Relaxed structures from a DFT study of an adlayer of CH3C on Si-terminated NiSi2(111)

They can include metastable forms and reference structures, such as a clean host or a free molecule. Learned potentials proposed many of the starting structures, and made any amorphous part.

A slab (C6H9Ni36Si72), relaxed in rev-vdW-DF2 with the first 54 atoms held:
123
Lattice="11.5344 0 0 -5.7672 9.9891 0 0 0 27.5" pbc="T T F"
Si 0 2.22 6
Si 3.845 2.22 6
Si 7.69 2.22 6
Si -1.922 5.55 6
Si 1.922 5.55 6
Si 5.767 5.55 6
Si -3.845 8.879 6
Si 0 8.879 6
Si 3.845 8.879 6
Ni 1.922 1.11 6.785
Ni 5.767 1.11 6.785
Ni 9.612 1.11 6.785
Ni 0 4.44 6.785
Ni 3.845 4.44 6.785
Ni 7.69 4.44 6.785
Ni -1.922 7.769 6.785
Ni 1.922 7.769 6.785
Ni 5.767 7.769 6.785
Si 0 0 7.57
Si 3.845 0 7.57
Si 7.69 0 7.57
Si -1.922 3.33 7.57
Si 1.922 3.33 7.57
Si 5.767 3.33 7.57
Si -3.845 6.659 7.57
Si 0 6.659 7.57
Si 3.845 6.659 7.57
Si 1.922 1.11 9.139
Si 5.767 1.11 9.139
Si 9.612 1.11 9.139
Si 0 4.44 9.139
Si 3.845 4.44 9.139
Si 7.69 4.44 9.139
Si -1.922 7.769 9.139
Si 1.922 7.769 9.139
Si 5.767 7.769 9.139
Ni 0 0 9.924
Ni 3.845 0 9.924
Ni 7.69 0 9.924
Ni -1.922 3.33 9.924
Ni 1.922 3.33 9.924
Ni 5.767 3.33 9.924
Ni -3.845 6.659 9.924
Ni 0 6.659 9.924
Ni 3.845 6.659 9.924
Si 0 2.22 10.709
Si 3.845 2.22 10.709
Si 7.69 2.22 10.709
Si -1.922 5.55 10.709
Si 1.922 5.55 10.709
Si 5.767 5.55 10.709
Si -3.845 8.879 10.709
Si 0 8.879 10.709
Si 3.845 8.879 10.709
Si -1.877 3.319 12.271
Si 5.799 3.34 12.275
Si 1.973 3.358 12.276
Si 3.847 6.65 12.28
Si 7.681 6.618 12.28
Si -0.009 6.657 12.276
Si -5.718 9.955 12.281
Si -1.919 9.971 12.287
Si 1.945 9.972 12.28
Ni 0.08 2.218 13.011
Ni 3.894 2.232 13.034
Ni 7.736 2.221 13.038
Ni -1.923 5.524 13.047
Ni 0.006 8.873 13.03
Ni 3.883 8.858 13.021
Ni 5.738 5.544 13.117
Ni 1.904 5.582 13.108
Ni -3.829 8.799 13.1
Si 1.995 1.066 13.792
Si 5.802 1.107 13.831
Si 9.685 1.086 13.79
Si -0.019 4.418 13.911
Si 3.813 4.434 13.94
Si 7.678 4.455 13.882
Si -1.877 7.719 13.933
Si 1.953 7.828 13.916
Si 5.755 7.748 14.001
Si 0.152 2.196 15.332
Si 7.782 2.235 15.352
Si 3.918 2.253 15.438
Si 1.863 5.61 15.448
Si -0.012 8.878 15.4
Si 3.899 8.86 15.44
Si -1.939 5.484 15.459
Si 5.721 5.53 15.547
Si -3.794 8.748 15.52
Ni 2.159 0.973 16.029
Ni 9.85 1.083 16.033
Ni 5.86 1.161 16.128
Ni -0.053 4.337 16.243
Ni 7.654 4.401 16.178
Ni 1.935 8.065 16.213
Ni 3.701 4.431 16.276
Ni -1.815 7.653 16.275
Ni 5.747 7.752 16.36
Si -1.732 9.916 16.87
Si 0.198 0.162 17.001
Si 7.844 0.367 17.021
Si 5.694 3.35 16.969
Si -3.811 6.606 17.004
Si 1.716 3.036 17.137
Si 9.427 3.162 17.105
Si 0.269 6.57 17.122
Si 3.487 6.587 17.214
C 1.376 1.334 17.94
C 9.08 1.475 17.942
C 1.844 7.11 18.046
C 2.012 0.927 19.257
C 9.675 1.133 19.292
H -3.629 9.824 19.349
H 9.933 0.064 19.395
H 2.998 1.395 19.416
C 1.774 7.802 19.393
H -0.948 1.714 19.504
H 0.913 8.486 19.47
H 2.684 8.381 19.616
H 1.364 1.246 20.093
H 8.943 1.367 20.084
H 1.665 7.05 20.195

A slab (C6H9Ni36Si72), relaxed in rev-vdW-DF2 with the first 54 atoms held:
123
Lattice="11.5344 0 0 -5.7672 9.9891 0 0 0 27.5" pbc="T T F"
Si 0 2.22 6
Si 3.845 2.22 6
Si 7.69 2.22 6
Si -1.922 5.55 6
Si 1.922 5.55 6
Si 5.767 5.55 6
Si -3.845 8.879 6
Si 0 8.879 6
Si 3.845 8.879 6
Ni 1.922 1.11 6.785
Ni 5.767 1.11 6.785
Ni 9.612 1.11 6.785
Ni 0 4.44 6.785
Ni 3.845 4.44 6.785
Ni 7.69 4.44 6.785
Ni -1.922 7.769 6.785
Ni 1.922 7.769 6.785
Ni 5.767 7.769 6.785
Si 0 0 7.57
Si 3.845 0 7.57
Si 7.69 0 7.57
Si -1.922 3.33 7.57
Si 1.922 3.33 7.57
Si 5.767 3.33 7.57
Si -3.845 6.659 7.57
Si 0 6.659 7.57
Si 3.845 6.659 7.57
Si 1.922 1.11 9.139
Si 5.767 1.11 9.139
Si 9.612 1.11 9.139
Si 0 4.44 9.139
Si 3.845 4.44 9.139
Si 7.69 4.44 9.139
Si -1.922 7.769 9.139
Si 1.922 7.769 9.139
Si 5.767 7.769 9.139
Ni 0 0 9.924
Ni 3.845 0 9.924
Ni 7.69 0 9.924
Ni -1.922 3.33 9.924
Ni 1.922 3.33 9.924
Ni 5.767 3.33 9.924
Ni -3.845 6.659 9.924
Ni 0 6.659 9.924
Ni 3.845 6.659 9.924
Si 0 2.22 10.709
Si 3.845 2.22 10.709
Si 7.69 2.22 10.709
Si -1.922 5.55 10.709
Si 1.922 5.55 10.709
Si 5.767 5.55 10.709
Si -3.845 8.879 10.709
Si 0 8.879 10.709
Si 3.845 8.879 10.709
Si -1.877 3.298 12.271
Si 1.952 3.325 12.276
Si 5.813 3.307 12.272
Si -3.818 6.636 12.266
Si 0.043 6.629 12.274
Si 3.878 6.659 12.295
Si -5.753 9.979 12.29
Si -1.879 9.973 12.271
Si 1.978 9.967 12.281
Ni 3.88 2.202 13.032
Ni -1.894 5.516 13.039
Ni 5.806 5.522 13.046
Ni 0.059 8.848 13.049
Ni -3.81 8.867 13.022
Ni 0.041 2.204 13.089
Ni 7.747 2.194 13.051
Ni 1.965 5.545 13.09
Ni 3.876 8.873 13.129
Si 5.818 1.1 13.835
Si 7.724 4.394 13.845
Si -1.895 7.742 13.776
Si 5.805 7.749 13.845
Si 1.968 1.092 13.858
Si 9.651 1.095 13.93
Si 0.035 4.424 13.864
Si 3.888 4.408 13.852
Si 1.989 7.75 13.952
Si 3.897 2.176 15.399
Si -1.91 5.491 15.398
Si 5.829 5.53 15.408
Si -3.822 8.829 15.382
Si 0.046 8.819 15.355
Si 0.057 2.194 15.481
Si 7.772 2.164 15.478
Si 1.998 5.497 15.476
Si 3.877 8.876 15.624
Ni 5.817 1.102 16.097
Ni 7.737 4.428 16.141
Ni -1.886 7.743 16.053
Ni 2.033 1.067 16.174
Ni 0.046 4.432 16.174
Ni 3.922 4.358 16.16
Ni 5.815 7.74 16.15
Ni 9.673 1.075 16.259
Ni 2.066 7.667 16.291
Si 5.864 3.301 16.821
Si -1.875 3.321 16.927
Si 1.979 3.289 16.936
Si 4.004 6.522 16.935
Si -0.071 6.631 16.897
Si -3.762 6.65 16.896
Si -1.855 9.898 16.947
Si -5.581 9.961 16.87
C 2.846 9.648 17.346
Si 1.013 9.361 17.63
C 5.332 0.454 18.041
C 0.972 7.533 18.107
H 4.524 8.96 18.651
C 3.541 9.467 18.703
H 9.491 0.475 19.138
H 4.319 2.026 19.176
H 1.442 5.694 19.173
C 5.142 1.3 19.284
C 1.45 6.787 19.337
H 2.928 8.907 19.428
H 6.049 1.869 19.549
H 2.467 7.053 19.66
H 4.894 0.652 20.144
H 0.771 6.993 20.184

A slab (C8H12Ni36Si72), relaxed in rev-vdW-DF2 with the first 54 atoms held:
128
Lattice="11.5344 0 0 -5.7672 9.9891 0 0 0 27.5" pbc="T T F"
Si 0 2.22 6
Si 3.845 2.22 6
Si 7.69 2.22 6
Si -1.922 5.55 6
Si 1.922 5.55 6
Si 5.767 5.55 6
Si -3.845 8.879 6
Si 0 8.879 6
Si 3.845 8.879 6
Ni 1.922 1.11 6.785
Ni 5.767 1.11 6.785
Ni 9.612 1.11 6.785
Ni 0 4.44 6.785
Ni 3.845 4.44 6.785
Ni 7.69 4.44 6.785
Ni -1.922 7.769 6.785
Ni 1.922 7.769 6.785
Ni 5.767 7.769 6.785
Si 0 0 7.57
Si 3.845 0 7.57
Si 7.69 0 7.57
Si -1.922 3.33 7.57
Si 1.922 3.33 7.57
Si 5.767 3.33 7.57
Si -3.845 6.659 7.57
Si 0 6.659 7.57
Si 3.845 6.659 7.57
Si 1.922 1.11 9.139
Si 5.767 1.11 9.139
Si 9.612 1.11 9.139
Si 0 4.44 9.139
Si 3.845 4.44 9.139
Si 7.69 4.44 9.139
Si -1.922 7.769 9.139
Si 1.922 7.769 9.139
Si 5.767 7.769 9.139
Ni 0 0 9.924
Ni 3.845 0 9.924
Ni 7.69 0 9.924
Ni -1.922 3.33 9.924
Ni 1.922 3.33 9.924
Ni 5.767 3.33 9.924
Ni -3.845 6.659 9.924
Ni 0 6.659 9.924
Ni 3.845 6.659 9.924
Si 0 2.22 10.709
Si 3.845 2.22 10.709
Si 7.69 2.22 10.709
Si -1.922 5.55 10.709
Si 1.922 5.55 10.709
Si 5.767 5.55 10.709
Si -3.845 8.879 10.709
Si 0 8.879 10.709
Si 3.845 8.879 10.709
Si -1.908 3.328 12.293
Si 1.94 3.324 12.272
Si 5.813 3.303 12.27
Si -3.783 6.616 12.279
Si 0.019 6.648 12.297
Si 3.895 6.64 12.277
Si -5.735 9.965 12.272
Si -1.881 9.964 12.268
Si 1.946 9.98 12.278
Ni 0.013 2.199 13.028
Ni 3.875 2.207 13.031
Ni 1.964 5.546 13.034
Ni 5.828 5.509 13.041
Ni -3.793 8.832 13.021
Ni 3.88 8.863 13.04
Ni 7.714 2.205 13.1
Ni -1.877 5.528 13.146
Ni 0.025 8.872 13.082
Si 1.946 1.083 13.78
Si 3.904 4.434 13.817
Si 5.81 7.727 13.837
Si 5.787 1.1 13.901
Si 9.636 1.091 13.866
Si 0.053 4.42 13.891
Si 7.737 4.429 13.946
Si 1.948 7.769 13.859
Si -1.862 7.739 13.976
Si 3.859 2.198 15.347
Si -3.785 8.853 15.326
Si 0.023 2.237 15.397
Si 1.99 5.556 15.386
Si 3.891 8.866 15.399
Si 7.699 2.229 15.503
Si 5.857 5.499 15.467
Si 0.048 8.899 15.507
Si -1.849 5.532 15.655
Ni 1.877 1.047 16.031
Ni 3.88 4.385 16.093
Ni 5.757 7.693 16.087
Ni 5.74 1.144 16.231
Ni 9.641 1.062 16.182
Ni 0.125 4.396 16.228
Ni 2.017 7.779 16.165
Ni 7.781 4.46 16.281
Ni -1.72 7.702 16.297
Si 3.889 6.564 16.83
Si 7.696 -0.001 16.931
Si -1.793 3.209 16.911
Si 0.223 6.592 16.941
Si -5.728 9.936 16.861
Si 2.072 3.25 16.96
Si 5.806 3.364 16.962
C -3.05 6.107 17.349
Si 3.727 0.585 17.372
Si -3.668 7.867 17.596
C 2.402 1.744 18.001
C 6.158 8.499 17.988
C -2.093 8.819 18.038
H -1.676 4.973 18.699
C -2.596 5.589 18.723
H 8.142 4.946 19.135
H -0.192 9.162 19.059
H 0.582 1.756 19.226
H 4.335 8.482 19.192
C -1.162 8.662 19.239
C 1.647 1.467 19.283
C 5.398 8.195 19.265
H -2.432 6.401 19.45
H 5.434 7.124 19.526
H -0.93 7.616 19.491
H 1.694 0.404 19.572
H 2.095 2.053 20.104
H 5.826 8.757 20.115
H -1.599 9.132 20.141

A slab (C8H12Ni36Si72), relaxed in rev-vdW-DF2 with the first 54 atoms held:
128
Lattice="11.5344 0 0 -5.7672 9.9891 0 0 0 27.5" pbc="T T F"
Si 0 2.22 6
Si 3.845 2.22 6
Si 7.69 2.22 6
Si -1.922 5.55 6
Si 1.922 5.55 6
Si 5.767 5.55 6
Si -3.845 8.879 6
Si 0 8.879 6
Si 3.845 8.879 6
Ni 1.922 1.11 6.785
Ni 5.767 1.11 6.785
Ni 9.612 1.11 6.785
Ni 0 4.44 6.785
Ni 3.845 4.44 6.785
Ni 7.69 4.44 6.785
Ni -1.922 7.769 6.785
Ni 1.922 7.769 6.785
Ni 5.767 7.769 6.785
Si 0 0 7.57
Si 3.845 0 7.57
Si 7.69 0 7.57
Si -1.922 3.33 7.57
Si 1.922 3.33 7.57
Si 5.767 3.33 7.57
Si -3.845 6.659 7.57
Si 0 6.659 7.57
Si 3.845 6.659 7.57
Si 1.922 1.11 9.139
Si 5.767 1.11 9.139
Si 9.612 1.11 9.139
Si 0 4.44 9.139
Si 3.845 4.44 9.139
Si 7.69 4.44 9.139
Si -1.922 7.769 9.139
Si 1.922 7.769 9.139
Si 5.767 7.769 9.139
Ni 0 0 9.924
Ni 3.845 0 9.924
Ni 7.69 0 9.924
Ni -1.922 3.33 9.924
Ni 1.922 3.33 9.924
Ni 5.767 3.33 9.924
Ni -3.845 6.659 9.924
Ni 0 6.659 9.924
Ni 3.845 6.659 9.924
Si 0 2.22 10.709
Si 3.845 2.22 10.709
Si 7.69 2.22 10.709
Si -1.922 5.55 10.709
Si 1.922 5.55 10.709
Si 5.767 5.55 10.709
Si -3.845 8.879 10.709
Si 0 8.879 10.709
Si 3.845 8.879 10.709
Si -1.906 3.33 12.298
Si 1.945 3.319 12.269
Si 5.823 3.315 12.279
Si -3.806 6.634 12.282
Si -0.005 6.629 12.294
Si 3.883 6.641 12.274
Si -5.733 9.975 12.273
Si -1.875 9.966 12.274
Si 1.95 9.974 12.277
Ni 0.031 2.205 13.049
Ni 3.888 2.21 13.028
Ni 1.949 5.539 13.032
Ni 5.812 5.527 13.043
Ni -3.8 8.858 13.037
Ni 3.886 8.862 13.039
Ni 7.727 2.202 13.087
Ni -1.93 5.532 13.136
Ni 0.032 8.844 13.058
Si 1.967 1.107 13.827
Si 3.884 4.433 13.818
Si 1.963 7.753 13.844
Si 5.808 1.077 13.872
Si 9.644 1.089 13.869
Si 0.006 4.436 13.863
Si 5.815 7.739 13.865
Si 7.704 4.419 13.991
Si -1.885 7.743 13.953
Si 3.922 2.19 15.35
Si 0.068 2.249 15.418
Si 1.933 5.487 15.388
Si 0.077 8.84 15.449
Si 3.894 8.85 15.397
Si -3.79 8.915 15.356
Si 7.748 2.193 15.498
Si 5.814 5.542 15.467
Si -2.023 5.547 15.731
Ni 2.011 1.147 16.126
Ni 3.839 4.382 16.091
Ni 2.024 7.707 16.136
Ni 5.769 7.747 16.129
Ni 5.862 1.021 16.156
Ni 9.731 1.039 16.174
Ni -0.03 4.444 16.165
Ni 7.63 4.38 16.326
Ni -1.78 7.773 16.257
Si 3.905 6.561 16.837
Si 0.152 0.02 16.939
Si 9.678 3.184 16.919
Si 1.925 3.322 16.926
Si 0.158 6.62 16.874
Si 2.035 9.909 16.919
Si 5.626 3.233 17.031
Si 3.852 0.582 17.446
C -3.146 6.065 17.407
Si -3.653 7.868 17.638
C 6.191 8.529 18.024
C 5.213 1.72 18.071
C -2.059 8.808 18.084
H -1.738 4.977 18.754
C -2.692 5.537 18.78
H -0.061 8.785 18.966
H 8.077 4.837 19.155
C -1.092 8.484 19.219
H 4.371 8.552 19.227
H 6.966 2.115 19.314
C 5.427 8.243 19.303
C 5.986 1.611 19.379
H -2.597 6.329 19.542
H -1.042 7.415 19.461
H 5.44 7.173 19.569
H 6.172 0.583 19.711
H 5.871 8.801 20.147
H -1.373 9.019 20.145
H 5.415 2.118 20.177

A slab (C8H12Ni36Si72), relaxed in rev-vdW-DF2 with the first 54 atoms held:
128
Lattice="11.5344 0 0 -5.7672 9.9891 0 0 0 27.5" pbc="T T F"
Si 0 2.22 6
Si 3.845 2.22 6
Si 7.69 2.22 6
Si -1.922 5.55 6
Si 1.922 5.55 6
Si 5.767 5.55 6
Si -3.845 8.879 6
Si 0 8.879 6
Si 3.845 8.879 6
Ni 1.922 1.11 6.785
Ni 5.767 1.11 6.785
Ni 9.612 1.11 6.785
Ni 0 4.44 6.785
Ni 3.845 4.44 6.785
Ni 7.69 4.44 6.785
Ni -1.922 7.769 6.785
Ni 1.922 7.769 6.785
Ni 5.767 7.769 6.785
Si 0 0 7.57
Si 3.845 0 7.57
Si 7.69 0 7.57
Si -1.922 3.33 7.57
Si 1.922 3.33 7.57
Si 5.767 3.33 7.57
Si -3.845 6.659 7.57
Si 0 6.659 7.57
Si 3.845 6.659 7.57
Si 1.922 1.11 9.139
Si 5.767 1.11 9.139
Si 9.612 1.11 9.139
Si 0 4.44 9.139
Si 3.845 4.44 9.139
Si 7.69 4.44 9.139
Si -1.922 7.769 9.139
Si 1.922 7.769 9.139
Si 5.767 7.769 9.139
Ni 0 0 9.924
Ni 3.845 0 9.924
Ni 7.69 0 9.924
Ni -1.922 3.33 9.924
Ni 1.922 3.33 9.924
Ni 5.767 3.33 9.924
Ni -3.845 6.659 9.924
Ni 0 6.659 9.924
Ni 3.845 6.659 9.924
Si 0 2.22 10.709
Si 3.845 2.22 10.709
Si 7.69 2.22 10.709
Si -1.922 5.55 10.709
Si 1.922 5.55 10.709
Si 5.767 5.55 10.709
Si -3.845 8.879 10.709
Si 0 8.879 10.709
Si 3.845 8.879 10.709
Si 0.003 0.001 12.292
Si -1.892 3.292 12.28
Si 1.946 3.333 12.284
Si 5.827 3.299 12.27
Si -3.818 6.636 12.264
Si 0.026 6.625 12.272
Si 3.875 6.662 12.292
Si -1.882 9.982 12.27
Si 1.967 9.955 12.281
Ni 3.893 2.222 13.01
Ni 5.805 5.52 13.037
Ni 0.045 8.841 13.039
Ni -3.818 8.874 13.011
Ni 0.031 2.212 13.083
Ni 7.746 2.163 13.085
Ni -1.909 5.514 13.054
Ni 1.959 5.564 13.088
Ni 3.87 8.873 13.124
Si 1.974 1.119 13.835
Si 3.886 4.421 13.843
Si -1.911 7.742 13.801
Si 5.807 7.748 13.832
Si 5.799 1.085 13.881
Si 0.028 4.425 13.862
Si 7.713 4.373 13.857
Si 9.664 1.088 13.979
Si 1.97 7.772 13.972
Si -3.808 8.878 15.327
Si 3.915 2.226 15.374
Si -1.954 5.494 15.419
Si 5.851 5.538 15.395
Si 0.005 8.798 15.353
Si 7.76 2.099 15.532
Si 0.033 2.191 15.505
Si 1.981 5.524 15.458
Si 3.847 8.854 15.619
Ni 2.064 1.172 16.107
Ni 3.936 4.42 16.144
Ni -1.957 7.759 16.098
Ni 5.834 7.757 16.126
Ni 5.747 1.057 16.16
Ni 7.72 4.372 16.152
Ni 0.018 4.451 16.162
Ni 9.694 1.025 16.331
Ni 2.048 7.678 16.322
Si 5.824 3.273 16.814
Si 1.987 3.375 16.893
Si -3.797 6.608 16.923
Si -0.115 6.644 16.882
Si 4.016 6.569 16.916
Si -1.871 3.302 16.967
Si -5.426 9.891 16.985
C 2.781 9.641 17.381
Si -2.227 9.676 17.417
Si 0.912 9.356 17.638
C 1.867 0.317 18.029
C 5.175 0.404 18.077
C 0.924 7.525 18.1
H 4.454 8.915 18.652
C 3.488 9.452 18.729
H 9.475 0.455 19.157
H 4.488 2.178 19.194
H 1.383 5.7 19.19
C 1.642 1.063 19.335
C 5.177 1.323 19.296
H 0.742 1.701 19.299
C 1.388 6.794 19.344
H 6.178 1.749 19.482
H 2.876 8.911 19.469
H 2.485 1.708 19.623
H 2.401 7.066 19.673
H 1.491 0.335 20.151
H 4.882 0.77 20.206
H 0.702 7.007 20.183

A slab (C8H12Ni36Si72), relaxed in rev-vdW-DF2 with the first 54 atoms held:
128
Lattice="11.5344 0 0 -5.7672 9.9891 0 0 0 27.5" pbc="T T F"
Si 0 2.22 6
Si 3.845 2.22 6
Si 7.69 2.22 6
Si -1.922 5.55 6
Si 1.922 5.55 6
Si 5.767 5.55 6
Si -3.845 8.879 6
Si 0 8.879 6
Si 3.845 8.879 6
Ni 1.922 1.11 6.785
Ni 5.767 1.11 6.785
Ni 9.612 1.11 6.785
Ni 0 4.44 6.785
Ni 3.845 4.44 6.785
Ni 7.69 4.44 6.785
Ni -1.922 7.769 6.785
Ni 1.922 7.769 6.785
Ni 5.767 7.769 6.785
Si 0 0 7.57
Si 3.845 0 7.57
Si 7.69 0 7.57
Si -1.922 3.33 7.57
Si 1.922 3.33 7.57
Si 5.767 3.33 7.57
Si -3.845 6.659 7.57
Si 0 6.659 7.57
Si 3.845 6.659 7.57
Si 1.922 1.11 9.139
Si 5.767 1.11 9.139
Si 9.612 1.11 9.139
Si 0 4.44 9.139
Si 3.845 4.44 9.139
Si 7.69 4.44 9.139
Si -1.922 7.769 9.139
Si 1.922 7.769 9.139
Si 5.767 7.769 9.139
Ni 0 0 9.924
Ni 3.845 0 9.924
Ni 7.69 0 9.924
Ni -1.922 3.33 9.924
Ni 1.922 3.33 9.924
Ni 5.767 3.33 9.924
Ni -3.845 6.659 9.924
Ni 0 6.659 9.924
Ni 3.845 6.659 9.924
Si 0 2.22 10.709
Si 3.845 2.22 10.709
Si 7.69 2.22 10.709
Si -1.922 5.55 10.709
Si 1.922 5.55 10.709
Si 5.767 5.55 10.709
Si -3.845 8.879 10.709
Si 0 8.879 10.709
Si 3.845 8.879 10.709
Si 1.93 3.306 12.268
Si 5.779 3.301 12.285
Si 9.616 3.313 12.279
Si -0.003 6.654 12.274
Si 3.853 6.684 12.277
Si 7.666 6.665 12.277
Si -5.715 9.983 12.282
Si -1.895 9.97 12.278
Si 1.974 9.972 12.285
Ni 0.003 2.212 13.05
Ni 3.842 2.194 13.05
Ni 1.926 5.532 13.018
Ni 5.723 5.531 13.023
Ni -1.951 5.554 13.026
Ni 0.037 8.859 13.05
Ni 7.726 2.184 13.072
Ni -3.8 8.871 13.083
Ni 3.923 8.908 13.099
Si 5.772 1.095 13.85
Si 7.658 4.426 13.797
Si 2.011 7.766 13.833
Si 3.807 4.405 13.882
Si -0.024 4.462 13.859
Si -1.889 7.773 13.927
Si 5.819 7.761 13.943
Si 1.928 1.079 13.959
Si 9.657 1.104 14.04
Si 3.848 2.181 15.449
Si 0.041 2.276 15.368
Si 5.644 5.491 15.38
Si -1.994 5.567 15.361
Si 1.86 5.562 15.351
Si 0.126 8.841 15.38
Si 7.732 2.225 15.477
Si -3.765 8.885 15.562
Si 4.068 8.924 15.608
Ni 7.49 4.417 16.04
Ni 5.826 1.062 16.135
Ni -0.141 4.476 16.133
Ni 2.128 7.711 16.075
Ni 3.701 4.406 16.205
Ni 5.99 7.599 16.22
Ni 2.006 1.097 16.269
Ni -1.708 7.72 16.255
Ni 9.605 1.194 16.442
Si 5.635 3.274 16.843
Si 4.008 6.609 16.903
Si -1.825 9.934 16.934
Si 1.859 9.888 17.043
Si -2.091 3.628 17.062
Si -3.552 6.492 17.122
Si 1.732 3.989 17.415
Si 0.318 7.042 17.381
Si 0.113 1.171 17.559
C 8.233 4.794 17.953
C 0.501 5.26 18.032
C 1.569 8.314 18.03
C 1.562 2.224 18.069
H 3.424 2.171 19.213
C 2.357 1.912 19.332
C 7.549 4.431 19.259
C 2.351 8.056 19.305
H 3.363 8.496 19.283
H 7.392 3.345 19.367
H 6.571 4.926 19.374
C -0.211 4.979 19.351
H -1.204 5.453 19.401
H -0.348 3.897 19.533
H 2.456 6.978 19.52
H 2.308 0.845 19.606
H 8.179 4.752 20.109
H 1.976 2.498 20.188
H 0.387 5.379 20.19
H 1.817 8.513 20.157

A slab (C10H15Ni36Si72), relaxed in rev-vdW-DF2 with the first 54 atoms held:
133
Lattice="11.5344 0 0 -5.7672 9.9891 0 0 0 27.5" pbc="T T F"
Si 0 2.22 6
Si 3.845 2.22 6
Si 7.69 2.22 6
Si -1.922 5.55 6
Si 1.922 5.55 6
Si 5.767 5.55 6
Si -3.845 8.879 6
Si 0 8.879 6
Si 3.845 8.879 6
Ni 1.922 1.11 6.785
Ni 5.767 1.11 6.785
Ni 9.612 1.11 6.785
Ni 0 4.44 6.785
Ni 3.845 4.44 6.785
Ni 7.69 4.44 6.785
Ni -1.922 7.769 6.785
Ni 1.922 7.769 6.785
Ni 5.767 7.769 6.785
Si 0 0 7.57
Si 3.845 0 7.57
Si 7.69 0 7.57
Si -1.922 3.33 7.57
Si 1.922 3.33 7.57
Si 5.767 3.33 7.57
Si -3.845 6.659 7.57
Si 0 6.659 7.57
Si 3.845 6.659 7.57
Si 1.922 1.11 9.139
Si 5.767 1.11 9.139
Si 9.612 1.11 9.139
Si 0 4.44 9.139
Si 3.845 4.44 9.139
Si 7.69 4.44 9.139
Si -1.922 7.769 9.139
Si 1.922 7.769 9.139
Si 5.767 7.769 9.139
Ni 0 0 9.924
Ni 3.845 0 9.924
Ni 7.69 0 9.924
Ni -1.922 3.33 9.924
Ni 1.922 3.33 9.924
Ni 5.767 3.33 9.924
Ni -3.845 6.659 9.924
Ni 0 6.659 9.924
Ni 3.845 6.659 9.924
Si 0 2.22 10.709
Si 3.845 2.22 10.709
Si 7.69 2.22 10.709
Si -1.922 5.55 10.709
Si 1.922 5.55 10.709
Si 5.767 5.55 10.709
Si -3.845 8.879 10.709
Si 0 8.879 10.709
Si 3.845 8.879 10.709
Si -1.91 3.339 12.302
Si 1.932 3.323 12.271
Si 5.814 3.309 12.276
Si -3.797 6.625 12.284
Si -0.001 6.639 12.295
Si 3.884 6.641 12.273
Si -5.734 9.974 12.276
Si -1.88 9.963 12.272
Si 1.947 9.983 12.282
Ni 0.021 2.206 13.044
Ni 3.872 2.211 13.028
Ni 1.952 5.542 13.029
Ni 5.809 5.516 13.034
Ni -3.797 8.847 13.03
Ni 3.885 8.861 13.034
Ni 7.715 2.215 13.094
Ni -1.909 5.543 13.142
Ni 0.025 8.858 13.064
Si 1.953 1.094 13.825
Si 3.884 4.429 13.812
Si 5.813 7.727 13.85
Si 1.954 7.761 13.841
Si 5.794 1.089 13.888
Si 9.635 1.094 13.86
Si 0.011 4.441 13.893
Si 7.721 4.442 13.991
Si -1.874 7.746 13.989
Si 3.886 2.172 15.35
Si -3.799 8.877 15.344
Si 0.03 2.269 15.41
Si 1.951 5.538 15.379
Si 3.9 8.856 15.387
Si 7.734 2.232 15.495
Si 5.81 5.525 15.454
Si 0.082 8.862 15.464
Si -1.972 5.58 15.785
Ni 1.929 1.085 16.093
Ni 3.834 4.366 16.083
Ni 2.037 7.737 16.136
Ni 5.756 7.703 16.108
Ni 5.838 1.056 16.18
Ni 9.683 1.065 16.172
Ni 0.033 4.439 16.218
Ni 7.665 4.426 16.323
Ni -1.75 7.817 16.313
Si 3.89 6.531 16.857
Si 0.2 6.626 16.929
Si -5.694 9.95 16.86
Si 2.003 9.92 16.909
Si -1.848 3.212 16.957
Si 1.981 3.32 16.961
Si 5.66 3.3 17.025
C -3.08 6.151 17.437
Si -3.627 7.947 17.669
Si 3.738 0.819 17.757
C 6.169 8.521 17.991
C 2.189 1.83 18.054
C 5.359 1.768 18.066
C -2.076 8.944 18.128
H -1.698 5.037 18.796
C -2.644 5.611 18.811
H -0.055 8.9 18.96
H 0.234 1.853 19.065
H 7.184 2.165 19.193
H 8.112 4.92 19.175
H 4.34 8.484 19.177
C -1.078 8.589 19.235
C 1.293 1.595 19.254
C 6.207 1.666 19.328
C 5.403 8.204 19.262
H -1.015 7.513 19.441
H 5.442 7.13 19.514
H 1.328 0.55 19.6
H -2.547 6.399 19.576
H 6.414 0.638 19.654
H 1.632 2.23 20.092
H 5.818 8.758 20.123
H 5.694 2.179 20.161
H -1.327 9.094 20.188
